Relaxed structures from a DFT study of BBr3 adsorbed on hydroxylated α-Al2O3(0001), with 15.3 bridging OH per nm²

They can include metastable forms and reference structures, such as a clean host or a free molecule. Learned potentials proposed many of the starting structures, and made any amorphous part.

The free adsorbate (BBr3), relaxed in r2SCAN+rVV10:
4
BBr3
B 0 0 0
Br 0.51 -1.174 -1.401
Br 0.028 1.877 -0.277
Br -0.539 -0.703 1.678
